Relaxed structures: R-3m BaNiF6(11-20) on C2/c SrSiO3(10-1)

3 cells of BaNiF6(11-20) on 1 of SrSiO3(10-1), with [0001] along [010]; the film is strained by +4.3% and +3.0% in the plane and −2.5% along its normal. The learned potential PET-MAD placed the film on the substrate, for up to three pairs of terminations. DFT then relaxed up to 6 Å on each side of the interface, with the rest of the substrate held and the rest of the film rigid, and the same atoms of each slab alone.

The interface (15 Ba, 90 F, 15 Ni, 72 O, 24 Si and 24 Sr atoms), relaxed in r2SCAN+rVV10:
240
Lattice="7.1194 0 0 0 13.0894 0 0 0 50.4" pbc="T T F"
O 2.652 4.014 6.664
O 0.899 10.55 6.663
Sr 1.597 2.084 7.654
Sr 1.968 8.631 7.654
Si 3.199 4.836 7.88
Si 0.361 11.38 7.878
O 4.858 4.779 8.103
O 5.822 11.328 8.107
O 2.848 6.376 8.213
O 0.72 12.918 8.208
O 6.605 2.725 8.346
O 4.081 9.27 8.34
Si 5.866 3.917 9.087
Si 4.815 10.461 9.087
Sr 5.453 0.608 9.226
O 2.6 3.989 9.238
Sr 5.224 7.15 9.225
O 0.963 10.532 9.236
O 2.925 1.468 9.837
O 0.639 8.012 9.834
O 6.627 5.027 9.956
O 4.05 11.567 9.956
O 4.903 3.101 10.196
O 5.778 9.644 10.193
Si 3.258 2.953 10.35
Si 0.304 9.496 10.348
Sr 1.66 5.887 10.656
Sr 1.899 12.432 10.655
O 6.477 0.153 11.314
O 4.201 6.697 11.315
O 2.894 3.55 11.779
O 0.666 10.095 11.777
Sr 5.401 4.478 12.365
Sr 5.278 11.023 12.365
Si 6.816 0.875 12.69
Si 3.863 7.42 12.69
O 1.352 0.754 12.875
O 2.208 7.298 12.875
O 0.46 5.364 13.031
O 3.1 11.909 13.031
O 6.443 2.378 13.069
O 4.236 8.922 13.069
Sr 1.78 3.199 13.909
Si 1.192 6.471 13.909
O 4.501 6.471 13.909
Sr 1.78 9.743 13.909
Si 2.368 13.016 13.909
O 6.178 13.016 13.909
O 4.236 4.02 14.75
O 6.443 10.565 14.75
O 3.1 1.034 14.788
O 0.46 7.578 14.788
O 2.208 5.644 14.944
O 1.352 12.189 14.944
Si 3.863 5.522 15.128
Si 6.816 12.067 15.128
Sr 5.278 1.92 15.454
Sr 5.401 8.464 15.454
O 0.657 2.791 16.068
O 2.903 9.335 16.068
O 4.216 6.254 16.502
O 6.463 12.799 16.502
Sr 1.841 0.581 17.116
Sr 1.718 7.125 17.116
Si 0.303 3.523 17.441
Si 3.256 10.068 17.441
O 5.767 3.401 17.626
O 4.912 9.946 17.626
O 4.02 1.466 17.782
O 0.676 5.025 17.82
O 6.659 8.011 17.782
O 2.884 11.57 17.82
O 0.942 2.574 18.66
Si 4.751 2.574 18.66
Sr 5.34 5.846 18.66
O 2.618 9.118 18.66
Si 5.928 9.118 18.66
Sr 5.34 12.391 18.66
O 0.676 0.122 19.501
O 4.02 3.681 19.539
O 2.884 6.667 19.501
O 6.659 10.226 19.539
O 5.767 1.747 19.695
O 4.912 8.291 19.695
Si 0.303 1.625 19.88
Si 3.256 8.169 19.88
Sr 1.836 4.58 20.216
Sr 1.722 11.129 20.19
O 6.378 5.529 20.827
O 4.32 12.078 20.842
O 2.918 8.916 21.247
O 0.652 2.361 21.254
Sr 5.241 3.204 21.914
Sr 5.408 9.77 21.908
Si 6.772 6.168 22.234
Si 3.897 12.714 22.244
O 1.307 6.029 22.326
O 2.246 12.547 22.31
O 0.47 10.632 22.442
O 3.087 4.126 22.52
O 6.449 7.658 22.746
O 4.199 1.114 22.761
Sr 1.834 8.498 23.304
Si 1.176 11.761 23.328
Sr 1.707 1.953 23.381
O 6.152 5.139 23.382
Si 2.335 5.237 23.396
O 4.488 11.68 23.402
O 0.388 12.97 23.971
O 3.067 6.447 24.114
O 6.447 2.752 24.409
O 1.344 4.366 24.379
O 4.152 9.339 24.43
O 2.106 10.889 24.379
Si 6.837 4.288 24.662
Si 3.743 10.869 24.675
Sr 5.106 7.101 25.049
Sr 5.625 0.529 25.084
O 4.035 11.812 25.925
O 6.379 5.091 25.951
F 1.339 0.189 26.866
F 3.731 4.567 26.866
F 5.995 8.795 26.874
F 6.37 11.868 26.862
F 1.564 3.203 26.984
F 3.794 7.507 27.124
F 6.232 1.024 27.764
Ni 2.665 3.963 28.134
F 1.643 5.443 28.093
F 3.869 9.746 28.103
Ni 0.21 12.69 28.088
F 3.694 2.492 28.154
Ba 6.229 3.986 28.25
Ni 4.932 8.321 28.244
F 1.243 11.246 28.301
Ba 3.658 12.603 28.337
F 5.977 6.881 28.352
Ba 1.39 8.26 28.411
F 1.195 0.457 29.343
F 3.765 4.731 29.34
F 6.185 12.095 29.341
F 1.6 3.331 29.448
F 6.054 9.157 29.359
F 3.883 7.753 29.567
F 6.058 2.464 30.538
F 3.934 1.029 30.568
F 6.335 5.365 30.574
F 1.345 6.819 30.56
F 1.574 9.724 30.571
F 3.714 11.169 30.562
Ba 1.431 1.811 31.721
F 6.309 7.553 31.726
F 1.562 11.916 31.721
F 6.065 0.353 31.814
Ni 4.994 1.774 31.785
F 3.928 3.201 31.754
F 1.33 4.713 31.843
Ni 0.256 6.128 31.795
Ba 3.826 6.086 31.757
Ni 2.63 10.489 31.797
Ba 6.184 10.568 31.756
F 3.704 9.081 31.862
F 3.916 1.052 33.005
F 6.051 2.534 33.006
F 6.289 5.415 33.005
F 1.304 6.897 33.006
F 1.543 9.779 33.005
F 3.678 11.261 33.006
F 1.305 0.352 34.087
F 1.544 3.233 34.089
F 3.678 4.715 34.087
F 3.918 7.596 34.089
F 6.051 9.078 34.087
F 6.291 11.959 34.089
F 6.28 1.028 35.314
F 3.69 2.56 35.313
Ni 2.612 3.975 35.313
Ba 6.172 3.98 35.311
F 1.534 5.391 35.314
F 6.064 6.923 35.313
Ba 1.426 8.343 35.311
Ni 4.985 8.338 35.313
F 3.907 9.755 35.314
F 1.317 11.286 35.313
Ni 0.238 12.701 35.313
Ba 3.799 12.706 35.311
F 1.304 0.353 36.539
F 1.543 3.234 36.538
F 3.678 4.716 36.539
F 3.916 7.597 36.538
F 6.051 9.079 36.539
F 6.289 11.96 36.538
F 3.918 1.051 37.622
F 6.051 2.534 37.62
F 6.291 5.414 37.622
F 1.305 6.897 37.62
F 1.544 9.777 37.622
F 3.678 11.26 37.62
Ni 4.984 1.796 38.842
F 3.909 3.218 38.849
Ni 0.238 6.159 38.842
F 6.282 7.581 38.849
Ni 2.611 10.522 38.842
F 1.536 11.944 38.849
F 6.059 0.374 38.857
Ba 1.425 1.797 38.887
F 1.313 4.737 38.857
Ba 3.798 6.16 38.887
F 3.686 9.1 38.857
Ba 6.171 10.523 38.887
F 3.924 1.068 40.076
F 6.042 2.527 40.076
F 6.297 5.431 40.076
F 1.296 6.89 40.076
F 1.551 9.794 40.076
F 3.669 11.253 40.076
F 1.329 0.312 41.225
F 1.532 3.266 41.225
F 3.703 4.675 41.225
F 3.905 7.629 41.225
F 6.076 9.038 41.225
F 6.279 11.992 41.225
Ba 6.178 3.98 42.34
Ba 1.432 8.343 42.34
Ba 3.805 12.706 42.34
F 6.321 1.078 42.489
F 3.66 2.515 42.505
Ni 2.615 3.977 42.487
F 1.575 5.441 42.489
F 6.033 6.878 42.505
Ni 4.988 8.34 42.487
F 3.948 9.804 42.489
F 1.287 11.241 42.505
Ni 0.242 12.703 42.487
F 1.332 0.29 43.692
F 1.519 3.309 43.691
F 3.705 4.654 43.692
F 3.892 7.672 43.691
F 6.078 9.017 43.692
F 6.265 12.035 43.691

The strained slab of R-3m BaNiF6(11-20) alone (15 Ba, 90 F and 15 Ni atoms), relaxed in r2SCAN+rVV10:
120
Lattice="7.1194 0 0 0 13.0894 0 0 0 30.24" pbc="T T F"
F 1.362 0.302 6.791
F 1.513 3.375 6.782
F 3.735 4.665 6.791
F 3.885 7.739 6.782
F 6.108 9.029 6.791
F 6.258 12.103 6.782
F 6.356 1.128 7.995
F 3.642 2.53 7.971
Ni 2.625 4.01 7.988
F 1.608 5.49 7.995
F 6.015 6.894 7.972
Ni 4.997 8.374 7.988
F 3.981 9.854 7.994
F 1.268 11.256 7.971
Ni 0.251 12.737 7.988
Ba 6.185 4.013 8.113
Ba 1.438 8.377 8.113
Ba 3.812 12.74 8.113
F 1.355 0.323 9.245
F 1.523 3.316 9.237
F 3.728 4.687 9.245
F 3.895 7.68 9.237
F 6.101 9.051 9.245
F 6.268 12.043 9.237
F 3.935 1.102 10.366
F 6.048 2.567 10.368
F 6.308 5.465 10.365
F 1.302 6.931 10.368
F 1.562 9.829 10.365
F 3.675 11.294 10.368
Ba 1.433 1.828 11.545
Ba 3.806 6.191 11.544
Ba 6.179 10.555 11.545
F 6.07 0.416 11.592
Ni 4.993 1.831 11.599
F 3.916 3.244 11.603
F 1.323 4.779 11.592
Ni 0.246 6.194 11.599
F 6.289 7.607 11.603
F 3.696 9.143 11.592
Ni 2.62 10.557 11.599
F 1.542 11.97 11.603
F 3.927 1.086 12.814
F 6.061 2.568 12.815
F 6.3 5.449 12.814
F 1.315 6.931 12.815
F 1.554 9.812 12.814
F 3.688 11.295 12.815
F 1.315 0.386 13.896
F 1.555 3.267 13.898
F 3.689 4.749 13.896
F 3.928 7.63 13.898
F 6.062 9.112 13.896
F 6.302 11.993 13.898
F 6.291 1.062 15.122
F 3.701 2.594 15.121
Ni 2.622 4.009 15.122
Ba 6.183 4.014 15.12
F 1.545 5.425 15.122
F 6.074 6.957 15.121
Ba 1.437 8.377 15.12
Ni 4.995 8.372 15.122
F 3.918 9.788 15.122
F 1.328 11.32 15.121
Ni 0.249 12.735 15.122
Ba 3.81 12.74 15.12
F 1.315 0.387 16.348
F 1.554 3.268 16.347
F 3.688 4.75 16.348
F 3.927 7.631 16.347
F 6.061 9.113 16.348
F 6.3 11.994 16.347
F 3.928 1.085 17.431
F 6.062 2.567 17.428
F 6.302 5.448 17.431
F 1.315 6.931 17.428
F 1.555 9.811 17.431
F 3.689 11.294 17.428
F 6.07 0.408 18.666
Ba 1.436 1.831 18.696
Ni 4.995 1.829 18.65
F 3.92 3.252 18.658
F 1.324 4.771 18.666
Ni 0.249 6.192 18.65
Ba 3.809 6.194 18.696
F 6.293 7.615 18.658
F 3.697 9.134 18.666
Ni 2.622 10.556 18.65
Ba 6.182 10.557 18.696
F 1.547 11.978 18.658
F 3.935 1.102 19.885
F 6.053 2.561 19.885
F 6.308 5.465 19.885
F 1.306 6.924 19.885
F 1.562 9.828 19.885
F 3.68 11.287 19.885
F 1.34 0.346 21.034
F 1.543 3.3 21.034
F 3.713 4.709 21.034
F 3.916 7.663 21.034
F 6.086 9.072 21.034
F 6.289 12.026 21.034
Ba 6.189 4.014 22.149
Ba 1.443 8.377 22.149
Ba 3.816 12.74 22.149
F 6.332 1.112 22.298
F 3.67 2.549 22.314
Ni 2.626 4.011 22.296
F 1.585 5.475 22.298
F 6.044 6.912 22.314
Ni 4.999 8.374 22.296
F 3.959 9.838 22.298
F 1.297 11.275 22.314
Ni 0.253 12.737 22.296
F 1.343 0.324 23.501
F 1.53 3.343 23.5
F 3.716 4.688 23.501
F 3.903 7.706 23.5
F 6.089 9.051 23.501
F 6.276 12.069 23.5
